Relaxed structures from a DFT study of these cases:
- the sublimation Al(C7H18N2)H3(s) → Al(C7H18N2)H3(g) (C7H18N2 has SMILES CN(C)CCCN(C)C); chain structure, 8 formula units per primitive cell
- the sublimation 2 Al(C7H18N2)H3(s) → Al2C14H42N4(g) (C7H18N2 has SMILES CN(C)CCCN(C)C); chain structure, 8 formula units per primitive cell
- solid Al(C7H18N2)H3 (C7H18N2 has SMILES CN(C)CCCN(C)C); chain structure, 8 formula units per primitive cell
- gaseous Al(C7H18N2)H3 (C7H18N2 has SMILES CN(C)CCCN(C)C); 8 formula units per primitive cell
- gaseous Al2C14H42N4, the dimer of Al(C7H18N2)H3 (C7H18N2 has SMILES CN(C)CCCN(C)C); 8 formula units per primitive cell

They can include metastable forms, forms that only their symmetry keeps from distorting, and reference structures, such as a clean host or a free molecule. Many lattices were held, and may come from another functional.

The crystal (Al(C7H18N2)H3), relaxed in rev-vdW-DF2 with the lattice free:
{"group": "Pbca", "cell": {"a": 12.072, "b": 12.283, "c": 14.172}, "sites": [["Al", "8c", 0.141, 0.135, 0.6216], ["C", "8c", 0.0011, 0.6555, 0.0522], ["C", "8c", 0.0083, 0.6873, 0.4508], ["C", "8c", 0.1285, 0.1499, 0.8684], ["C", "8c", 0.158, 0.2207, 0.9536], ["C", "8c", 0.1631, 0.5576, 0.2576], ["C", "8c", 0.1649, 0.5165, 0.7026], ["C", "8c", 0.2363, 0.1109, 0.8238], ["H", "8c", 0.0183, 0.1101, 0.6634], ["H", "8c", 0.0415, 0.1307, 0.0917], ["H", "8c", 0.0472, 0.7002, 0.1074], ["H", "8c", 0.0537, 0.095, 0.4147], ["H", "8c", 0.0554, 0.6413, 0.5047], ["H", "8c", 0.0611, 0.612, 0.0075], ["H", "8c", 0.0674, 0.729, 0.404], ["H", "8c", 0.0759, 0.54, 0.2734], ["H", "8c", 0.0779, 0.0798, 0.8911], ["H", "8c", 0.0799, 0.1959, 0.8159], ["H", "8c", 0.1187, 0.0307, 0.2563], ["H", "8c", 0.119, 0.592, 0.6879], ["H", "8c", 0.1676, 0.6112, 0.1957], ["H", "8c", 0.173, 0.0313, 0.1376], ["H", "8c", 0.1943, 0.0518, 0.5437], ["H", "8c", 0.2015, 0.6005, 0.3181], ["H", "8c", 0.2069, 0.1726, 0.0047], ["H", "8c", 0.2099, 0.243, 0.654], ["H", "8c", 0.2111, 0.2108, 0.4309], ["H", "8c", 0.2133, 0.6821, 0.8035], ["H", "8c", 0.2153, 0.5634, 0.8763], ["N", "8c", 0.0649, 0.23, 0.5068], ["N", "8c", 0.2232, 0.0442, 0.737]]}

A free molecule (1 Al, 7 C, 21 H and 2 N atoms), relaxed in rev-vdW-DF2:
31
pbc="F F F"
H -3.336 -2.114 2.064
H -2.249 -0.71 2.059
H -3.583 -0.806 0.861
H -3.138 -3.829 0.47
H -1.956 -3.705 -0.86
H -3.44 -2.696 -0.886
H -1.91 -0.612 -0.994
H -0.647 -1.864 -1.1
H -0.754 0.43 0.937
H 0.399 -0.921 1.011
H 3.088 -0.075 0.272
H 2.11 0.445 1.69
H 3.379 1.521 1.02
H 1.716 3.305 0.734
H 0.449 2.23 1.408
H 0.237 2.98 -0.214
H 0.038 0.944 -1.432
H 1.257 -0.334 -1.272
H 3.679 3.173 -1.021
H 3.368 0.778 -2.333
H 1.502 2.771 -2.65
N -1.92 -2.119 0.519
C -2.814 -1.397 1.414
C -2.652 -3.133 -0.229
C -1.201 -1.229 -0.386
C -0.21 -0.307 0.326
C 2.609 0.781 0.766
C 0.963 2.545 0.485
C 0.666 0.404 -0.704
N 1.644 1.404 -0.172
Al 2.706 2.14 -1.785

A free molecule (1 Al, 7 C, 21 H and 2 N atoms), relaxed in rev-vdW-DF2:
31
pbc="F F F"
H 1.795 -2.775 2.843
H 3.009 -2.051 1.754
H 2.626 -1.259 3.318
H 0.294 -0.159 3.516
H -0.324 -1.792 3.102
H -0.829 -0.396 2.132
H 2.568 -0.131 0.612
H 1.997 0.858 1.98
H -0.188 1.233 0.839
H 1.182 1.739 -0.148
H -2.054 -0.188 -3.348
H -1.624 -1.457 -2.164
H -0.376 -0.845 -3.303
H -0.231 2.492 -1.713
H -1.252 2.023 -3.095
H 0.458 1.472 -3.027
H -0.19 -1.003 -0.391
H 1.048 -0.355 -1.495
H -3.629 1.112 -1.869
H -2.743 -0.442 0.227
H -2.219 2.249 0.172
N 1.14 -1.088 1.778
C 2.194 -1.825 2.459
C 0.018 -0.838 2.675
C 1.666 0.141 1.189
C 0.673 0.854 0.267
C -1.257 -0.569 -2.697
C -0.445 1.69 -2.429
C 0.197 -0.077 -0.841
N -0.892 0.475 -1.706
Al -2.611 0.913 -0.637

A free molecule (2 Al, 14 C, 42 H and 4 N atoms), relaxed in rev-vdW-DF2:
62
pbc="F F F"
H 4.385 -3.121 -5.853
H 2.857 -2.488 -5.206
H 4.357 -1.513 -5.058
H 6.034 -4.026 -4.446
H 5.841 -3.986 -2.673
H 6.222 -2.476 -3.565
H 4.073 -1.46 -2.569
H 4.02 -3.021 -1.71
H 1.772 -1.828 -3.428
H 1.759 -3.476 -2.762
H -2.825 1.361 2.869
H -1.995 1.18 1.312
H -5.268 3.896 1.369
H -4.647 2.292 1.879
H -4.468 3.723 2.957
H -2.153 3.483 -0.548
H -3.281 2.141 -0.149
H -3.918 3.733 -0.68
H -2.047 3.735 3.061
H -1.102 3.563 1.568
H -0.121 -3.707 -0.519
H -0.489 -3.39 -2.252
H -1.596 -2.805 -0.965
H -1.399 -0.522 -1.798
H -0.292 -1.067 -3.098
H 0.219 0.223 -1.951
H 1.711 0.194 3.098
H 1.167 -1.408 3.666
H 0.901 0.047 4.698
H -1.118 -1.959 3.703
H -2.365 -0.817 3.156
H -1.536 -0.547 4.734
H 2.115 -0.905 -1.076
H 1.975 -2.553 -0.437
H -0.665 1.697 4.032
H 0.187 1.8 2.464
H -4.315 6.138 0.353
H -1.577 5.959 0.546
H -3.111 6.11 2.822
H -1.745 -0.9 0.644
H 0.509 -2.285 1.552
H 0.762 0.375 0.57
N 4.217 -3.221 -3.767
C 3.939 -2.548 -5.028
C 5.648 -3.432 -3.604
C 3.668 -2.503 -2.62
C 2.14 -2.454 -2.599
C -1.959 1.703 2.28
C -4.466 3.379 1.914
C -3.127 3.231 -0.107
C -2.011 3.217 2.088
C -0.543 -2.981 -1.227
C -0.347 -0.714 -2.053
C 0.929 -0.337 3.66
C -1.412 -0.901 3.692
C 1.657 -1.892 -1.261
C -0.66 1.323 2.985
N -3.168 3.73 1.29
N 0.19 -1.707 -1.105
N -0.37 -0.132 2.989
Al -3.019 5.789 1.245
Al -0.139 -0.938 0.917

A free molecule (2 Al, 14 C, 42 H and 4 N atoms), relaxed in rev-vdW-DF2:
62
pbc="F F F"
H 3.692 2.911 1.706
H 2.543 2.998 0.355
H 2.516 4.27 1.636
H 2.965 2.343 3.894
H 1.264 1.903 4.198
H 1.701 3.627 3.923
H 0.131 3.777 2.096
H -0.307 2.103 2.55
H 0.307 3.141 -0.268
H 0.287 1.413 0.119
H 1.497 -3.714 -0.896
H -0.072 -3.738 -0.096
H 3.989 -2.207 1.455
H 3.301 -3.333 0.244
H 3.599 -1.608 -0.182
H 0.494 -2.423 2.508
H 1.438 -3.821 1.87
H 2.185 -2.67 3.025
H 1.37 -1.097 -0.753
H 0.052 -1.332 0.4
H -0.728 2.796 -2.196
H -2.075 3.929 -1.801
H -2.32 2.572 -2.954
H -4.16 1.744 -1.747
H -4.02 3.039 -0.5
H -4 1.304 -0.026
H -1.052 -1.649 -4.174
H -2.761 -1.93 -3.761
H -1.669 -3.335 -4.064
H -3.371 -2.732 -1.634
H -2.16 -3.117 -0.395
H -2.349 -4.2 -1.825
H -2.036 3.372 0.642
H -2.005 1.643 1.099
H -0.038 -3.883 -2.631
H 0.638 -2.233 -2.689
H 3.25 -0.005 2.838
H 0.517 -0.011 2.329
H 2.462 0.594 0.26
H -3.011 -0.097 -2.537
H -0.28 0.268 -2.119
H -1.977 -0.606 -0.006
N 1.719 2.368 2.194
C 2.666 3.192 1.427
C 1.925 2.58 3.638
C 0.311 2.704 1.865
C -0.109 2.392 0.426
C 0.587 -3.113 -0.721
C 3.281 -2.293 0.618
C 1.487 -2.76 2.18
C 0.954 -1.806 -0.02
C -1.809 2.878 -2.031
C -3.69 2.025 -0.797
C -1.742 -2.315 -3.637
C -2.367 -3.149 -1.472
C -1.633 2.373 0.362
C -0.02 -2.902 -2.109
N 1.946 -1.889 1.086
N -2.221 1.975 -0.943
N -1.39 -2.324 -2.201
Al 2.037 0.192 1.777
Al -1.737 -0.13 -1.537
